Relaxed structures from a DFT study of In on P's site at the P core of the perfect 60° dislocation in InP (F-43m)

They can include metastable forms and reference structures, such as a clean host or a free molecule. Learned potentials proposed many of the starting structures, and made any amorphous part.

The defect in the dipole's cell (In289P287), relaxed in r2SCAN:
576
Lattice="19.6787 -20.5315 -0.9592 23.5939 20.5315 0.4259 0 0 16.707" pbc="T T T"
P 25.764 -0.471 -0.33
P 23.934 -3.847 -0.052
In 19.055 -2.971 -0.057
P 16.714 -3.873 0.039
In 26.344 -2.989 -0.046
P 21.712 -7.256 0.123
P 29.088 -7.184 0.145
In 24.116 -6.409 0.096
P 31.571 -3.565 0.099
P 21.519 -17.536 0.205
In 23.978 -16.659 0.201
P 24.142 -14.091 0.221
In 26.587 -13.256 0.234
P 26.644 -10.669 0.196
In 21.779 -9.817 0.197
In 29.076 -9.796 0.227
In 16.904 -6.414 0.199
In 31.514 -6.22 0.199
In 16.814 -16.69 0.263
P 16.958 -14.138 0.329
In 19.349 -13.242 0.255
P 19.381 -10.686 0.253
In 12.056 -2.968 0.302
In 14.634 -9.872 0.387
P 14.564 -7.351 0.389
In 34.197 -2.89 0.412
P 12.25 -10.723 0.528
In 9.817 -6.607 0.627
P 42.126 -0.469 0.581
In 37.468 0.435 0.614
P 7.402 -7.343 0.748
P 34.996 -0.416 0.697
P 9.822 -4.124 0.771
P 38.006 2.952 0.765
In 5.34 -2.934 0.925
In 33.451 4.061 0.94
In 35.862 7.296 0.884
P 33.445 6.565 0.998
In 1.3 0.466 1.104
P 31.093 3.181 1.069
In 31.015 10.676 1.097
P 6.011 -0.437 1.156
In 8.541 0.42 1.185
P 9.242 2.915 1.192
In 28.662 7.348 1.174
P 28.616 9.869 1.202
In 11.831 3.69 1.328
P 11.779 6.312 1.284
P 26.314 6.42 1.306
In 14.205 7.243 1.336
P 21.491 9.821 1.345
P 14.212 9.853 1.269
In 16.65 10.689 1.333
In 23.888 10.695 1.308
P 16.724 13.269 1.332
P 23.945 13.251 1.344
In 26.338 14.152 1.294
In 26.452 3.877 1.362
P 19.131 6.406 1.391
In 21.533 7.26 1.377
In 19.171 14.099 1.369
P 19.392 16.659 1.435
P 26.526 16.702 1.391
In 21.849 17.544 1.436
P 16.887 2.983 1.469
P 24.113 2.96 1.477
In 19.292 3.841 1.49
P 14.95 -0.514 1.561
P 22.173 -0.461 1.744
P 29.32 -0.419 1.724
In 17.297 0.428 1.666
In 24.534 0.429 1.725
P 20.284 -3.848 2.049
In 22.665 -2.989 2.012
In 31.419 0.861 2.034
P 27.678 -3.803 2.078
In 15.468 -3.02 2.096
In 30.116 -2.893 2.126
P 25.374 -7.245 2.196
In 20.487 -6.4 2.205
In 27.794 -6.38 2.217
P 17.942 -17.578 2.342
In 20.36 -16.661 2.298
P 20.528 -14.103 2.338
In 22.944 -13.233 2.309
P 22.993 -10.667 2.287
P 30.276 -10.705 2.333
In 18.192 -9.82 2.344
In 25.414 -9.82 2.278
P 18.109 -7.273 2.287
P 32.727 -7.151 2.313
In 15.812 -13.248 2.427
P 13.171 -3.956 2.399
P 15.818 -10.713 2.464
In 13.355 -6.469 2.464
In 35.199 -6.383 2.459
P 35.385 -3.806 2.508
In 11.052 -9.906 2.628
In 37.901 -2.992 2.568
P 11.011 -7.4 2.695
P 38.558 -0.487 2.696
In 41.01 0.428 2.676
In 34.046 0.681 2.825
In 6.286 -6.446 2.855
In 8.781 -3.204 2.88
In 36.954 3.918 2.866
P 6.372 -3.91 2.985
P 34.561 3.16 3.006
P 37.017 6.442 2.958
In 32.264 7.374 3.102
P 9.549 -0.751 3.243
P 2.423 -0.429 3.19
In 4.887 0.465 3.233
P 5.486 2.992 3.246
In 29.92 4.05 3.169
P 29.873 6.556 3.249
P 32.222 9.885 3.17
In 8.001 3.799 3.278
P 8.109 6.386 3.288
In 27.448 10.726 3.304
In 13.004 10.758 3.343
P 13.155 2.864 3.432
P 15.46 6.387 3.438
In 10.566 7.212 3.361
In 25.121 7.282 3.399
P 17.864 9.819 3.425
P 25.071 9.831 3.389
In 20.285 10.67 3.434
P 27.48 13.263 3.366
In 22.775 14.112 3.441
In 13.606 0.289 3.543
P 27.65 3.012 3.456
In 15.573 3.802 3.523
P 22.743 6.399 3.468
In 17.884 7.245 3.469
P 20.359 13.235 3.454
P 22.996 16.667 3.517
In 25.416 17.587 3.492
P 20.53 2.971 3.597
In 22.907 3.845 3.556
P 25.762 -0.47 3.849
P 18.557 -0.45 3.794
In 20.929 0.428 3.799
In 28.077 0.501 3.774
P 23.934 -3.846 4.125
In 19.043 -2.975 4.111
In 26.344 -2.988 4.131
P 16.698 -3.877 4.206
P 21.713 -7.254 4.299
P 29.087 -7.185 4.324
In 24.117 -6.407 4.272
P 31.57 -3.566 4.275
P 21.52 -17.535 4.38
In 16.812 -16.688 4.437
In 23.98 -16.659 4.375
P 24.141 -14.091 4.398
In 26.587 -13.262 4.414
In 19.348 -13.239 4.429
P 19.382 -10.683 4.427
P 26.645 -10.674 4.374
In 21.779 -9.814 4.372
In 29.075 -9.797 4.409
In 16.901 -6.417 4.373
In 31.513 -6.221 4.377
P 11.438 -0.656 4.401
P 16.958 -14.138 4.502
P 14.547 -7.322 4.544
In 14.626 -9.851 4.552
In 12.078 -3.12 4.551
In 34.193 -2.892 4.587
P 12.246 -10.711 4.701
In 9.827 -6.613 4.804
P 42.128 -0.471 4.758
In 37.459 0.436 4.786
P 7.411 -7.33 4.93
P 34.992 -0.418 4.872
P 38.005 2.953 4.941
P 9.805 -4.123 4.961
In 5.357 -2.938 5.093
In 33.453 4.066 5.115
In 35.863 7.305 5.059
P 31.095 3.185 5.244
P 33.447 6.571 5.174
P 6.053 -0.454 5.3
In 8.598 0.377 5.316
In 1.308 0.465 5.282
In 31.021 10.686 5.275
P 9.226 2.895 5.372
In 28.666 7.354 5.352
P 14.207 9.832 5.443
P 28.623 9.877 5.38
In 11.803 3.619 5.492
In 26.453 3.88 5.54
P 11.777 6.264 5.453
P 26.317 6.424 5.484
In 14.192 7.217 5.511
P 21.487 9.814 5.521
In 16.644 10.676 5.508
In 23.886 10.693 5.483
P 23.95 13.248 5.519
P 16.721 13.259 5.508
In 19.167 14.093 5.545
In 26.344 14.15 5.467
P 16.865 2.963 5.644
P 19.12 6.394 5.567
In 21.524 7.254 5.552
P 19.392 16.654 5.611
P 26.541 16.699 5.562
In 21.85 17.543 5.613
P 14.935 -0.541 5.728
P 24.114 2.961 5.656
In 19.272 3.83 5.663
In 17.28 0.413 5.84
P 22.166 -0.461 5.922
P 29.322 -0.418 5.898
In 24.529 0.429 5.903
P 20.278 -3.849 6.219
In 22.661 -2.99 6.186
In 31.423 0.861 6.196
P 27.679 -3.801 6.254
In 15.501 -3.015 6.287
In 30.117 -2.892 6.302
P 25.374 -7.243 6.371
In 20.487 -6.4 6.379
In 27.794 -6.378 6.394
P 17.939 -17.581 6.514
In 20.355 -16.655 6.468
P 20.525 -14.098 6.511
In 22.94 -13.227 6.481
P 22.993 -10.663 6.461
P 30.276 -10.726 6.507
In 18.192 -9.823 6.52
In 25.413 -9.817 6.451
P 18.109 -7.275 6.461
P 32.723 -7.162 6.488
In 15.813 -13.247 6.597
P 15.816 -10.712 6.623
In 35.195 -6.39 6.633
P 13.218 -3.976 6.642
In 13.365 -6.497 6.651
P 35.378 -3.812 6.682
In 37.892 -2.996 6.74
In 11.053 -9.907 6.808
In 40.986 0.429 6.838
P 11.013 -7.399 6.879
P 38.54 -0.489 6.868
In 6.286 -6.443 7.039
In 34.045 0.682 7.001
In 36.954 3.919 7.041
In 8.775 -3.179 7.083
P 37.018 6.444 7.131
P 6.371 -3.908 7.166
P 34.561 3.161 7.181
In 29.923 4.05 7.347
In 32.265 7.375 7.278
P 32.223 9.886 7.347
P 2.452 -0.43 7.358
In 4.937 0.452 7.389
P 5.482 2.987 7.421
P 29.875 6.557 7.425
P 9.529 -0.735 7.465
In 7.995 3.777 7.461
P 8.109 6.368 7.466
In 10.57 7.183 7.53
In 13.001 10.745 7.517
In 27.448 10.726 7.481
P 27.481 13.263 7.543
P 13.144 2.844 7.607
P 27.653 3.012 7.632
P 15.454 6.373 7.616
P 22.738 6.396 7.643
In 17.877 7.236 7.647
In 25.116 7.281 7.575
P 17.861 9.812 7.601
P 25.07 9.83 7.564
In 20.282 10.666 7.61
P 20.36 13.231 7.629
In 22.778 14.11 7.614
In 13.576 0.267 7.703
In 15.561 3.787 7.703
In 22.899 3.842 7.731
P 23.005 16.666 7.689
In 25.428 17.588 7.661
P 20.519 2.968 7.771
In 28.084 0.502 7.949
P 18.54 -0.456 7.972
P 25.769 -0.47 8.021
In 20.915 0.425 7.975
P 23.935 -3.848 8.298
In 19.053 -2.977 8.291
In 26.344 -2.988 8.306
In 24.118 -6.408 8.447
P 16.711 -3.88 8.394
P 21.513 -17.534 8.549
In 23.97 -16.646 8.54
P 26.643 -10.669 8.547
In 21.78 -9.817 8.549
P 21.714 -7.256 8.473
P 29.087 -7.187 8.498
P 31.57 -3.567 8.451
In 16.814 -16.694 8.611
P 24.136 -14.081 8.569
In 26.583 -13.255 8.581
In 19.349 -13.243 8.608
P 19.383 -10.687 8.603
In 29.076 -9.8 8.578
In 16.91 -6.422 8.552
In 31.513 -6.222 8.551
P 11.422 -0.662 8.607
P 16.96 -14.143 8.671
In 14.634 -9.878 8.723
P 14.565 -7.353 8.712
In 12.061 -3.12 8.757
In 34.193 -2.892 8.764
P 12.248 -10.718 8.878
P 42.102 -0.471 8.916
In 9.825 -6.618 8.991
In 37.46 0.435 8.968
P 7.41 -7.334 9.11
P 34.987 -0.416 9.05
P 38.004 2.952 9.116
P 9.793 -4.127 9.155
In 35.863 7.299 9.236
In 5.353 -2.935 9.275
In 33.454 4.062 9.292
P 33.446 6.567 9.35
In 1.266 0.473 9.414
P 31.096 3.179 9.421
P 6.052 -0.453 9.492
In 28.665 7.354 9.526
In 31.02 10.682 9.452
In 8.621 0.362 9.562
P 9.222 2.886 9.565
P 11.777 6.247 9.633
P 14.205 9.825 9.62
P 28.622 9.876 9.556
In 26.342 14.148 9.643
In 11.799 3.597 9.674
In 26.453 3.88 9.713
P 19.116 6.388 9.745
P 26.317 6.424 9.657
In 14.189 7.209 9.688
In 21.52 7.25 9.728
P 21.485 9.812 9.697
In 16.641 10.671 9.683
In 23.883 10.691 9.659
P 23.947 13.247 9.695
P 16.717 13.255 9.683
In 19.163 14.089 9.717
P 26.539 16.697 9.738
P 16.856 2.953 9.824
P 24.115 2.961 9.829
In 19.265 3.822 9.842
P 19.383 16.651 9.782
In 21.839 17.54 9.776
P 14.896 -0.548 9.936
In 17.254 0.399 10.02
P 22.179 -0.463 10.085
P 29.323 -0.418 10.077
In 24.538 0.429 10.073
P 20.287 -3.851 10.397
P 27.678 -3.803 10.43
In 22.668 -2.991 10.362
In 31.423 0.86 10.388
P 25.373 -7.244 10.549
In 15.511 -3.013 10.475
In 30.117 -2.894 10.479
In 20.358 -16.663 10.647
P 22.992 -10.666 10.641
In 25.413 -9.819 10.629
P 18.116 -7.278 10.638
In 20.492 -6.402 10.556
In 27.794 -6.38 10.569
P 17.94 -17.578 10.693
P 20.526 -14.104 10.691
In 22.942 -13.232 10.663
P 30.276 -10.717 10.68
In 18.195 -9.826 10.696
P 32.725 -7.156 10.662
In 15.818 -13.264 10.771
P 15.825 -10.732 10.793
In 13.376 -6.554 10.817
In 35.197 -6.386 10.808
P 13.247 -4.039 10.787
P 35.383 -3.808 10.858
In 37.9 -2.993 10.917
In 11.051 -9.922 10.986
P 38.557 -0.489 11.045
In 41.009 0.427 11.024
P 11.01 -7.415 11.06
In 6.282 -6.451 11.218
In 34.048 0.681 11.186
In 36.955 3.915 11.219
P 6.365 -3.916 11.345
In 8.772 -3.197 11.291
P 37.018 6.439 11.308
P 34.562 3.16 11.359
P 2.354 -0.427 11.502
In 4.787 0.489 11.477
In 29.92 4.047 11.52
In 32.263 7.367 11.454
P 32.219 9.877 11.524
P 5.467 2.997 11.583
In 7.986 3.809 11.633
P 8.102 6.391 11.636
P 29.871 6.553 11.601
In 10.567 7.194 11.698
In 25.12 7.282 11.749
P 25.069 9.83 11.739
In 27.446 10.724 11.657
In 13.002 10.752 11.69
P 27.476 13.261 11.72
P 9.514 -0.757 11.752
P 13.138 2.831 11.805
P 27.65 3.01 11.807
P 15.452 6.369 11.794
P 22.742 6.399 11.816
In 17.876 7.235 11.825
P 17.858 9.811 11.777
In 20.279 10.665 11.786
P 20.352 13.229 11.803
In 22.767 14.107 11.788
In 25.394 17.582 11.822
P 20.53 2.971 11.943
In 15.564 3.783 11.891
In 22.906 3.846 11.904
P 22.979 16.663 11.859
In 13.646 0.28 11.991
P 18.581 -0.454 12.122
In 20.945 0.43 12.138
In 28.079 0.499 12.126
P 25.763 -0.471 12.199
P 23.935 -3.848 12.477
In 19.062 -2.974 12.467
In 26.344 -2.989 12.483
In 24.117 -6.409 12.626
P 16.721 -3.878 12.574
P 31.572 -3.566 12.628
P 21.517 -17.536 12.732
In 23.975 -16.663 12.723
P 26.643 -10.668 12.726
In 21.779 -9.817 12.728
P 21.712 -7.256 12.654
P 29.088 -7.185 12.675
In 16.911 -6.422 12.725
In 31.514 -6.221 12.728
In 16.815 -16.691 12.793
P 24.14 -14.093 12.75
In 26.584 -13.255 12.764
In 19.349 -13.244 12.785
P 19.381 -10.687 12.784
In 29.076 -9.798 12.754
P 11.481 -0.828 12.773
P 16.958 -14.139 12.857
In 14.643 -9.907 12.894
P 14.582 -7.39 12.877
In 12.1 -3.315 12.925
In 34.199 -2.891 12.941
P 12.249 -10.727 13.056
P 42.124 -0.47 13.109
In 37.472 0.434 13.143
In 9.816 -6.652 13.179
P 35.003 -0.418 13.227
P 7.396 -7.353 13.288
P 38.007 2.952 13.295
P 9.775 -4.166 13.352
In 5.303 -2.946 13.43
In 35.861 7.292 13.413
In 33.452 4.059 13.47
P 33.444 6.563 13.527
P 5.819 -0.425 13.577
In 8.258 0.429 13.617
In 1.301 0.466 13.631
P 31.093 3.179 13.596
In 31.013 10.666 13.629
P 9.19 2.878 13.719
In 28.662 7.345 13.703
P 28.614 9.866 13.733
P 11.773 6.271 13.803
P 26.313 6.419 13.834
P 14.207 9.841 13.793
In 23.884 10.692 13.833
In 26.328 14.146 13.816
In 11.798 3.628 13.859
In 26.452 3.876 13.89
P 19.129 6.404 13.92
In 14.194 7.227 13.861
In 21.531 7.258 13.902
P 21.487 9.818 13.872
In 16.646 10.682 13.858
P 23.937 13.246 13.869
P 16.721 13.264 13.859
In 19.168 14.096 13.896
P 26.497 16.695 13.903
P 16.884 2.972 14.002
P 24.112 2.959 14.006
In 19.286 3.84 14.012
P 19.39 16.657 13.962
In 21.847 17.544 13.962
P 15.003 -0.502 14.144
In 17.341 0.416 14.177
P 22.171 -0.461 14.27
P 29.322 -0.42 14.252
In 24.533 0.428 14.254
In 22.665 -2.989 14.541
In 31.426 0.855 14.549
P 20.284 -3.848 14.579
P 27.678 -3.803 14.608
In 15.495 -3.008 14.638
P 25.374 -7.244 14.727
In 20.487 -6.4 14.736
In 27.794 -6.38 14.746
In 30.117 -2.894 14.655
In 20.36 -16.662 14.828
In 22.944 -13.234 14.839
P 22.993 -10.668 14.818
In 25.413 -9.818 14.807
P 18.109 -7.275 14.819
P 32.727 -7.153 14.841
P 17.942 -17.579 14.873
P 20.527 -14.103 14.869
P 30.277 -10.711 14.857
In 18.191 -9.823 14.875
In 15.814 -13.252 14.958
P 15.816 -10.718 14.99
In 13.403 -6.582 14.982
In 35.199 -6.384 14.987
P 13.278 -4.093 14.999
P 35.384 -3.807 15.038
In 37.901 -2.992 15.097
In 11.05 -9.926 15.163
P 11.025 -7.424 15.239
P 38.558 -0.488 15.226
In 41.009 0.427 15.204
In 6.245 -6.484 15.39
In 34.049 0.678 15.354
In 36.954 3.915 15.396
P 6.271 -3.956 15.506
In 8.663 -3.241 15.46
In 11.415 -0.638 15.509
P 34.56 3.159 15.536
P 37.018 6.439 15.487
In 32.261 7.364 15.632
P 8.964 -0.725 15.706
P 2.421 -0.429 15.72
In 29.919 4.043 15.698
P 32.218 9.873 15.701
In 4.889 0.47 15.762
P 5.481 2.994 15.775
In 7.994 3.797 15.802
P 8.107 6.385 15.818
P 29.869 6.55 15.778
In 27.434 10.708 15.834
In 10.566 7.204 15.875
In 25.116 7.275 15.928
P 25.058 9.821 15.917
In 13.004 10.756 15.868
P 27.444 13.24 15.894
P 27.648 3.009 15.985
P 13.234 3.051 15.984
P 22.738 6.396 15.995
P 15.499 6.47 15.967
In 17.92 7.292 16
P 17.881 9.856 15.954
In 20.3 10.69 15.964
P 20.365 13.25 15.983
In 22.781 14.119 15.969
P 22.996 16.673 16.045
In 25.415 17.589 16.019
P 20.528 2.972 16.122
In 22.905 3.843 16.083
In 15.652 3.906 16.061
In 13.749 0.512 16.155
P 18.568 -0.448 16.327
In 20.937 0.43 16.329
In 28.08 0.499 16.303
